Relaxed structures: amorphous In44Sn29Hf27 oxide

A learned potential made each cell by melting and quenching, and DFT then relaxed it at 0 K.

A cell of the glass, with its volume free (Hf10In16O64Sn10), relaxed in r2SCAN+rVV10:
100
Lattice="10.9281 0 0 0 10.9281 0 0 0 10.9281" pbc="T T T"
O 3.365 7.56 0.017
O 5.268 2.922 0.221
Sn 1.777 1.958 0.417
O 7.937 2.992 0.372
Hf 2.242 9.511 0.421
O 0.58 5.554 0.682
O 6.314 8.056 0.871
Hf 9.473 1.907 1.14
In 10.243 7.339 1.14
O 9.571 10.823 1.091
O 2.766 0.484 1.24
O 5.203 5.393 1.247
In 5.834 10.347 1.187
Sn 7.949 4.724 1.373
O 2.705 3.491 1.544
Sn 4.535 7.265 1.682
O 4.039 9.354 1.72
O 0.438 1.647 2.206
Hf 4.887 3.352 2.195
O 8.595 6.396 2.173
O 9.481 3.762 2.325
Sn 1.532 4.986 2.341
O 1.242 9.318 2.316
O 5.261 1.378 2.615
O 2.801 6.603 2.606
O 6.764 3.954 2.798
In 7.321 7.946 2.864
O 6.981 9.978 2.854
In 10.39 10.384 2.877
O 9.484 8.546 2.952
In 3.604 0.11 3.13
O 8.544 1.372 3.129
O 0.365 6.578 3.124
O 5.308 7.626 3.548
Hf 1.851 8.055 3.771
O 4.174 4.186 3.932
O 1.177 4.081 4.05
Hf 0.808 2.052 4.082
In 8.319 3.359 4.153
Hf 7.22 0.372 4.315
O 2.749 1.637 4.291
Sn 9.878 7.104 4.392
O 3.09 9.466 4.369
O 0.176 0.196 4.658
O 7.992 7.101 4.681
O 5.23 10.84 4.95
O 10.115 2.793 5.184
O 0.275 8.466 5.194
O 6.71 2.184 5.262
O 2.632 7.046 5.409
Hf 4.706 8.736 5.447
Sn 3.882 5.27 5.533
In 4.452 1.818 5.564
O 8.536 10.686 5.653
O 7.553 4.677 5.828
O 10.516 6.165 6.065
In 0.224 4.238 6.196
O 5.048 6.697 6.231
O 6.585 8.852 6.158
In 7.088 6.716 6.454
Hf 10.466 10.264 6.453
O 2.287 4.73 6.581
O 4.73 3.671 6.728
Hf 1.241 7.316 7.019
O 3.179 1.5 7.146
Sn 6.937 3.245 7.062
O 3.942 9.3 7.163
O 0.324 0.814 7.466
O 1.01 9.219 7.521
In 7.245 10.242 7.579
O 6.776 1.37 7.923
O 8.962 3.554 7.891
O 0.786 3.456 8.04
Hf 2.788 3.309 8.091
O 9.236 9.844 8.067
O 8.144 6.929 8.172
In 2.256 0.01 8.319
O 2.75 7.144 8.312
O 0.271 6.271 8.562
In 10.298 2.136 8.771
In 9.359 5.387 8.776
O 6.431 3.768 8.93
Sn 4.328 8.274 8.867
O 6.265 9.007 8.984
O 5.507 6.629 9.332
O 2.617 1.926 9.563
O 3.07 4.662 9.559
O 3.413 9.854 9.705
O 8.885 1.16 9.935
Sn 6.799 2.012 9.951
Sn 7.257 7.523 9.963
In 5.025 4.786 10.144
In 1.789 6.338 10.057
In 9.935 10.038 10.059
O 0.972 10.863 10.277
O 6.308 0.217 10.419
O 8.127 5.662 10.515
O 8.912 8.335 10.719
O 10.926 2.681 10.793
O 0.728 8.225 10.796

A cell of the glass, with its volume free (Hf10In16O66Sn11), relaxed in r2SCAN+rVV10:
103
Lattice="10.9176 0 0 0 10.9176 0 0 0 10.9176" pbc="T T T"
Hf 4.422 4.609 0.033
O 8.38 1.171 0.228
O 0.14 3.277 0.17
O 8.708 8.15 0.309
O 4.852 8.295 0.286
O 2.65 9.625 0.588
O 2.078 1.554 0.72
Sn 6.639 2.353 0.724
O 8.124 3.71 0.689
O 4.9 1.218 0.819
Hf 6.825 7.475 0.752
O 10.194 5.992 0.924
O 10.39 10.526 0.899
In 1.035 4.914 1.128
O 2.889 4.052 1.271
O 4.652 6.205 1.601
In 10.464 8.122 1.641
Sn 3.402 7.902 1.723
Sn 1.398 10.833 1.71
O 5.295 3.587 1.785
O 7.233 5.949 1.935
O 6.742 8.994 2.012
Hf 3.506 2.292 2.112
Sn 9.235 0.987 2.155
In 9.035 4.723 2.247
O 1.952 6.59 2.263
O 7.148 1.303 2.394
O 0.899 9.214 2.845
O 2.905 0.478 2.905
O 0.24 1.013 3.012
O 0.255 4.627 3.121
O 9.178 2.732 3.225
Hf 5.684 5.367 3.188
O 9.12 7.909 3.201
O 4.067 8.951 3.248
O 8.898 10.569 3.644
O 2.184 3.057 3.74
Hf 7.425 9.204 3.821
O 4.631 1.897 3.998
Hf 1.917 5.45 4.105
Sn 6.625 1.725 4.224
O 6.56 3.808 4.226
O 3.946 4.858 4.249
O 8.633 5.364 4.18
In 0.09 2.727 4.321
O 6.024 7.02 4.283
Hf 3.931 10.544 4.419
O 6.115 10.675 4.49
In 0.233 10.33 4.555
Sn 9.438 7.042 4.942
O 2.714 7.141 4.924
Sn 3.451 3.078 5.345
O 0.325 6.165 5.318
O 2.19 9.848 5.424
O 8.075 8.411 5.62
Sn 7.956 4.223 5.672
O 10.612 1.041 5.758
In 4.719 7.441 5.786
O 10.704 8.635 5.756
O 3.077 1.199 5.906
O 7.558 2.167 5.922
O 1.803 4.327 6.018
O 9.822 3.487 6.184
O 4.568 9.551 6.256
Sn 1.622 7.88 6.433
O 8.911 5.958 6.615
O 4.329 3.656 7.018
Sn 9.272 1.547 7.195
O 6.735 4.656 7.221
Hf 10.868 5.025 7.164
In 9.353 9.099 7.27
O 8.139 10.753 7.257
O 3.384 6.84 7.364
Hf 3.185 10.778 7.424
O 6.062 7.648 7.543
In 6.205 9.991 7.743
O 5.07 0.861 7.845
O 1.897 9.209 7.848
O 0.455 6.864 7.857
In 5.934 2.729 8.064
In 2.974 4.872 8.08
Sn 7.478 6.236 8.206
O 7.965 2.389 8.496
O 1.066 4.206 8.607
O 10.57 1.97 8.724
O 8.618 7.791 8.666
O 9.323 5.111 8.92
O 4.213 9.604 8.912
O 10.229 9.998 8.944
O 2.117 0.625 9.013
In 4.528 7.551 9.11
O 3.264 3.383 9.685
In 1.224 9.667 9.713
Hf 1.475 2.419 9.763
In 10.149 6.873 9.799
O 6.711 9.917 9.841
In 9.263 3.207 9.945
O 3.412 6.01 9.926
O 6.315 6.322 9.924
O 5.858 3.395 10.071
In 8.706 10.129 10.328
O 0.687 7.96 10.756
In 4.8 10.359 10.763

A cell of the glass, with its volume free (Hf9In16O64Sn11), relaxed in r2SCAN+rVV10:
100
Lattice="10.8136 0 0 0 10.8136 0 0 0 10.8136" pbc="T T T"
O 1.892 9.41 0.158
In 1.04 0.491 0.326
O 0.883 6.492 0.444
O 5.257 1.442 0.534
O 5.288 4.107 0.526
O 6.069 6.648 0.769
In 6.579 8.762 0.801
Hf 9.688 6.665 0.859
O 9.857 10.466 0.895
In 3.581 2.7 1.007
O 2.614 4.511 0.989
O 7.697 3.322 1.121
O 8.541 8.277 1.277
In 3.34 8.511 1.361
O 10.058 2.131 1.496
Sn 8.222 1.209 1.749
O 1.938 1.557 1.744
O 10.667 4.588 1.684
Hf 6.647 4.983 1.87
O 6.843 10.462 2.008
O 8.373 5.818 2.252
Hf 1.582 5.536 2.388
O 3.721 10.228 2.446
Hf 9.679 9.345 2.618
Hf 5.199 0.624 2.928
O 2.484 7.276 2.866
O 10.52 7.312 2.901
O 4.278 2.436 2.966
O 0.835 9.559 2.976
Sn 10.569 3.088 3.233
O 9.365 0.513 3.363
O 6.977 1.722 3.414
O 5.307 7.532 3.353
In 2.041 0.293 3.495
O 2.987 4.651 3.711
O 5.969 4.779 3.678
O 8.261 9.021 4.021
O 0.486 4.864 4.11
O 1.249 2.163 4.239
In 9.257 5.861 4.171
O 8.955 3.673 4.291
In 4.301 6.071 4.452
Hf 1.19 8.102 4.503
O 5.724 10.298 4.618
Sn 3.186 2.926 4.735
Sn 6.473 8.28 4.749
O 3.68 0.934 4.757
In 7.888 0.131 4.856
In 6.869 3.278 4.851
O 2.547 9.445 5.077
O 7.737 6.771 5.282
O 2.376 6.713 5.538
O 10.564 6.903 5.613
O 10.749 9.472 5.577
O 4.927 2.967 5.784
Sn 4.052 10.276 6.09
O 7.82 1.634 6.163
O 4.882 8.319 6.242
In 0.933 5.251 6.326
In 9.113 8.164 6.433
O 7.312 9.351 6.371
O 4.617 5.575 6.479
O 2.221 3.514 6.622
O 7.242 4.08 6.793
O 2.347 0.542 7.145
O 10.756 1.643 7.075
Sn 9.066 2.752 7.149
O 9.914 4.56 7.122
Sn 0.568 10.332 7.298
In 3.4 7.097 7.368
Sn 5.221 3.958 7.532
O 9.521 9.734 7.838
O 4.967 10.278 7.897
O 7.916 7.322 7.983
O 1.867 8.834 8
Sn 1.664 2.203 8.124
Hf 6.363 8.648 8.063
In 8.212 5.359 8.3
O 1.522 6.274 8.305
O 5.41 2.233 8.667
O 5.123 7.221 8.681
O 3.733 4.56 8.95
O 8.464 3.072 9.048
O 6.361 4.736 9.167
O 0.165 0.318 9.304
O 0.661 3.365 9.468
In 4.437 0.312 9.714
Sn 1.335 7.938 9.738
O 7.3 9.401 9.685
O 2.729 1.575 9.815
Sn 9.216 10.038 9.818
In 1.869 4.984 9.917
O 10.167 8.177 10.078
Hf 6.601 2.713 10.194
O 9.085 5.448 10.237
Hf 4.85 5.852 10.156
O 7.956 1.071 10.543
O 3.171 6.989 10.459
In 9.732 3.507 10.752
O 4.762 9.311 10.799

A cell of the glass, with its volume free (Hf10In16O64Sn10), relaxed in r2SCAN+rVV10:
100
Lattice="10.9026 0 0 0 10.9026 0 0 0 10.9026" pbc="T T T"
In 3.395 0.423 0.003
In 3.297 6.748 0.122
O 9.092 0.374 0.175
In 10.825 6.858 0.17
O 9.742 8.725 0.16
O 6.421 2.664 0.464
O 3.29 4.71 0.512
O 1.362 10.788 0.476
O 7.389 8.096 0.734
O 0.623 2.557 0.751
O 1.693 7.874 0.779
Sn 9.54 2.047 1.148
Hf 4.67 3.337 1.201
O 0.707 5.147 1.239
In 5.698 9.316 1.336
O 4.774 7.403 1.429
O 3.702 9.893 1.456
O 6.279 5.012 1.635
O 3.27 1.974 1.749
O 8.888 3.958 1.651
Sn 1.772 9.464 2.003
Hf 8.847 8.73 2.099
O 9.564 6.864 2.217
O 7.31 10.03 2.506
O 10.626 9.491 2.637
Hf 1.533 2.049 2.683
O 10.523 1.299 2.779
O 8.13 1.815 2.808
Sn 10.366 5.174 2.83
Sn 5.44 6.389 3.01
O 5.29 2.837 3.103
In 7.22 3.704 3.14
O 1.937 0.196 3.394
O 3.638 5.41 3.375
O 0.273 3.458 3.637
O 7.062 7.593 3.769
O 1.869 8.488 3.788
In 6.832 0.572 3.96
O 5.025 10.431 4.136
O 8.909 4.623 4.214
O 0.744 5.903 4.314
Hf 9.58 2.254 4.419
O 4.455 7.611 4.383
O 2.509 2.617 4.526
O 6.144 5.055 4.472
Hf 2.556 6.815 4.559
In 0.424 10.087 4.607
In 4.322 3.839 4.805
In 3.523 0.716 4.942
O 7.564 2.362 5.101
O 9.766 0.503 5.202
In 7.781 6.182 5.244
Sn 5.767 8.788 5.294
In 1.053 4.123 5.552
O 7.198 10.128 5.662
O 10.061 8.968 5.821
O 4.92 2.092 5.912
O 2.908 5.108 5.991
O 2.008 10.678 6.056
O 10.5 2.842 6.249
O 6.237 7.156 6.538
O 2.24 7.6 6.554
O 8.991 6.468 6.781
O 4.571 9.478 6.826
Sn 6.737 2.629 6.889
In 8.906 10.396 6.886
In 10.796 7.66 7.103
O 5.499 4.312 7.268
O 0.429 5.589 7.257
Sn 2.599 9.469 7.495
O 8.108 1.31 7.654
O 8.31 3.864 7.677
Hf 2.337 5.849 7.888
Sn 9.802 2.334 8.144
O 10.514 0.479 8.307
Hf 5.78 6.271 8.296
Hf 9.518 5.324 8.425
O 5.788 1.738 8.521
O 2.697 3.976 8.517
O 0.975 8.945 8.527
In 5.567 9.967 8.622
O 7.857 9.829 8.723
Sn 4.531 3.28 8.818
O 3.868 6.713 8.899
O 0.036 3.701 9.035
O 9.803 7.37 8.972
O 3.498 10.372 9.027
O 7.546 6.035 9.233
O 6.025 8.041 9.279
O 1.429 5.956 9.75
Sn 8.047 8.078 9.764
O 5.613 4.63 9.857
In 10.804 10.244 10.016
In 7.304 1.105 10.095
O 8.645 2.777 10.115
O 3.602 2.408 10.332
Hf 1.512 4 10.543
O 9.393 5.361 10.495
O 5.72 10.733 10.628
Hf 7.554 4.493 10.854

A cell of the glass, with its volume free (Hf10In16O64Sn10), relaxed in r2SCAN+rVV10:
100
Lattice="10.8392 0 0 0 10.8392 0 0 0 10.8392" pbc="T T T"
O 6.076 5.781 0.102
O 2.66 10.401 0.141
O 7.51 0.815 0.464
O 1.201 4.485 0.529
Hf 0.598 9.62 0.479
In 4.214 6.894 0.558
O 10.52 7.801 0.734
Sn 9.331 1.521 0.924
O 9.191 5.251 0.949
O 5.052 2.986 0.951
O 2.388 1.997 1.41
In 7.563 6.735 1.379
O 5.006 0.048 1.465
Sn 0.337 6.072 1.46
In 3.133 4.093 1.812
O 7.543 8.868 1.829
O 10.081 10.694 1.825
Hf 6.144 1.707 1.956
O 2.352 6.315 1.977
Hf 2.989 0.051 2.103
O 7.923 2.701 2.067
O 1.662 9.321 2.166
O 10.466 2.646 2.308
O 5.111 7.399 2.37
Sn 8.933 4.215 2.87
Hf 5.817 9.281 2.908
O 7.474 5.62 3.102
O 4.521 4.794 3.167
O 10.561 5.343 3.22
O 7.042 0.162 3.382
In 2.889 7.758 3.448
In 8.963 10.128 3.425
O 3.874 9.63 3.478
O 5.117 1.944 3.713
O 2.013 3.549 3.695
Sn 0.643 1.999 3.907
O 2.016 0.579 4.038
Hf 5.775 6.169 4.261
O 6.541 8.299 4.389
O 1.307 7.034 4.484
O 9.809 0.965 4.637
O 9.587 8.632 4.65
In 3.989 3.431 4.771
O 8.856 3.758 4.841
In 0.97 5.014 5.009
O 4.092 7.021 5.003
In 6.231 0.955 5.211
O 5.397 4.687 5.63
O 0.401 2.926 5.777
O 4.735 10.438 5.82
O 7.119 6.505 5.939
Sn 0.23 7.931 5.858
Hf 2.771 10.774 5.937
In 7.973 8.416 6.022
O 3.389 1.882 6.195
Sn 9.251 2.218 6.208
O 10.409 6.065 6.217
O 2.611 4.378 6.291
O 7.204 10.319 6.341
O 1.798 9.049 6.382
O 7.193 2.276 6.458
In 8.503 5.184 6.454
In 4.075 5.912 6.826
O 1.173 0.757 7.124
Sn 1.932 2.685 7.332
O 9.855 8.599 7.351
Hf 5.623 9.62 7.501
O 9.256 3.71 7.664
O 2.233 6.51 7.781
O 4.786 7.774 7.756
O 9.111 1.071 7.878
O 7.285 8.474 8.091
O 3.623 10.248 8.058
In 10.595 10.642 8.402
In 7.169 1.768 8.546
O 5.314 5.286 8.47
O 8.319 6.065 8.549
In 2.671 8.45 8.491
O 1.09 3.815 8.788
O 5.151 2.315 9.008
Hf 6.37 6.939 9.046
O 6.131 10.77 9.113
O 2.526 1.924 9.214
Hf 9.616 7.787 9.278
O 0.757 8.989 9.288
Sn 1.856 5.551 9.507
Sn 9.178 4.503 9.585
O 10.688 6.026 9.608
In 4.08 0.628 9.757
O 7.42 3.492 9.798
O 9.327 9.711 9.985
Sn 5.425 4.001 10.052
O 2.52 7.332 10.31
O 5.446 8.334 10.32
O 9.992 2.906 10.449
O 7.951 7.578 10.398
O 0.219 0.744 10.547
O 3.556 4.8 10.532
Hf 1.236 2.505 10.598
In 7.255 9.643 10.624

A cell of the glass, with its volume free (Hf10In16O66Sn11), relaxed in r2SCAN+rVV10:
103
Lattice="10.9893 0 0 0 10.9893 0 0 0 10.9893" pbc="T T T"
Hf 4.439 0.137 0.048
O 5.814 7.51 0.42
O 6.257 0.913 0.495
Sn 7.149 2.651 0.559
O 8.249 5.999 0.648
O 8.159 10.172 0.857
Sn 7.657 7.932 1.179
O 8.912 3.222 1.324
O 1.059 8.91 1.309
O 0.042 1.243 1.453
O 4.027 1.969 1.465
In 5.102 5.835 1.451
O 1.889 6.02 1.51
In 1.933 2.175 1.575
O 6.364 4.175 1.638
Sn 0.158 7.104 1.739
Hf 10.092 10.385 1.691
O 9.534 8.268 1.802
In 3.224 8.7 1.851
O 4.763 10.359 2.253
Hf 6.794 10.853 2.288
Sn 8.304 4.886 2.359
O 6.779 1.977 2.61
O 10.114 5.665 2.834
O 7.107 6.455 2.848
O 3.967 7.056 2.795
O 6.997 8.906 2.832
O 8.707 0.389 3.047
O 1.645 3.689 3.093
O 4.24 4.56 3.056
Hf 4.932 2.729 3.15
Hf 2.587 5.603 3.436
O 2.634 9.738 3.541
O 10.848 9.779 3.494
O 1.071 7.21 3.649
O 8.266 4.041 4.174
O 6.342 0.164 4.327
O 3.786 1.457 4.282
Hf 7.988 2.03 4.314
Hf 4.323 10.496 4.408
Hf 7.035 7.694 4.503
O 10.098 1.966 4.64
In 0.891 2.826 4.818
Sn 1.232 9.039 4.822
O 6.044 2.9 4.944
In 10.429 6.221 4.863
In 9.691 10.777 4.892
O 5.549 8.929 5.292
O 2.701 6.271 5.406
O 8.245 9.214 5.39
O 5.831 6.331 5.483
O 8.454 6.531 5.477
O 2.725 3.506 5.659
O 0.544 10.736 5.802
In 7.038 4.7 5.861
O 3.01 9.312 5.949
O 8.167 0.895 5.98
O 0.319 4.619 5.956
O 10.964 7.931 5.978
In 4.265 7.487 6.322
In 4.25 2.286 6.438
Hf 6.811 10.45 6.432
O 4.856 0.218 6.459
O 8.482 3.529 7.049
Sn 2.361 4.98 6.959
In 9.156 8.176 7.103
O 2.399 1.125 7.282
O 5.851 3.568 7.397
In 0.234 0.213 7.762
In 10.316 4.229 7.827
O 3.882 5.989 7.776
O 7.202 8.919 7.835
Sn 3.42 10.359 7.752
O 9.521 6.352 8.009
O 9.489 10.085 8.047
O 4.462 8.648 8.131
O 7.02 0.548 8.23
O 3.442 3.51 8.312
Sn 7.409 2.478 8.359
O 1.157 5.117 8.516
O 1.616 9.772 8.489
O 0.118 2.116 8.665
O 6.44 6.168 8.91
Sn 5.005 4.746 8.967
O 4.177 0.686 9.148
In 2.291 2.071 9.24
Sn 6.005 8.079 9.355
O 9.434 4.203 9.72
Hf 8.204 10.372 9.691
O 6.356 3.378 9.859
Sn 9.174 6.223 9.923
O 8.446 1.608 10.05
O 8.23 8.132 10.113
O 6.133 9.873 10.2
In 1.83 5.334 10.51
In 1.355 9.838 10.494
O 10.285 10.412 10.572
O 3.975 5.231 10.66
O 0.009 6.568 10.749
In 10.309 2.487 10.766
O 2.302 0.731 10.922
O 1.352 3.32 10.86
O 3.458 9.32 10.912
